Relaxed crystal structures

Cu2InGaSe4 (I-4), relaxed in r2SCAN+rVV10:
{"group": "I-4", "cell": {"a": 5.676, "c": 11.346}, "sites": [["Cu", "2a", 0, 0, 0], ["Cu", "2c", 0, 0.5, 0.25], ["In", "2d", 0, 0.5, 0.75], ["Ga", "2b", 0, 0, 0.5], ["Se", "8g", 0.2356, 0.267, 0.381]]}

LiCu2AsSe4 (I-4), relaxed in r2SCAN+rVV10:
{"group": "I-4", "cell": {"a": 5.552, "c": 11.19}, "sites": [["Cu", "2a", 0, 0, 0], ["Cu", "2c", 0, 0.5, 0.25], ["Li", "2d", 0, 0.5, 0.75], ["As", "2b", 0, 0, 0.5], ["Se", "8g", 0.2422, 0.2559, 0.3758]]}

LiCu2NbSe4 (I-4), relaxed in r2SCAN+rVV10:
{"group": "I-4", "cell": {"a": 5.621, "c": 11.278}, "sites": [["Cu", "2a", 0, 0, 0], ["Cu", "2c", 0, 0.5, 0.25], ["Li", "2d", 0, 0.5, 0.75], ["Nb", "2b", 0, 0, 0.5], ["Se", "8g", 0.2425, 0.259, 0.3771]]}

CuPdGaGeSe4 (I-4), relaxed in r2SCAN+rVV10:
{"group": "I-4", "cell": {"a": 5.649, "c": 11.256}, "sites": [["Cu", "2a", 0, 0, 0], ["Pd", "2c", 0, 0.5, 0.25], ["Ga", "2d", 0, 0.5, 0.75], ["Ge", "2b", 0, 0, 0.5], ["Se", "8g", 0.2562, 0.2508, 0.377]]}
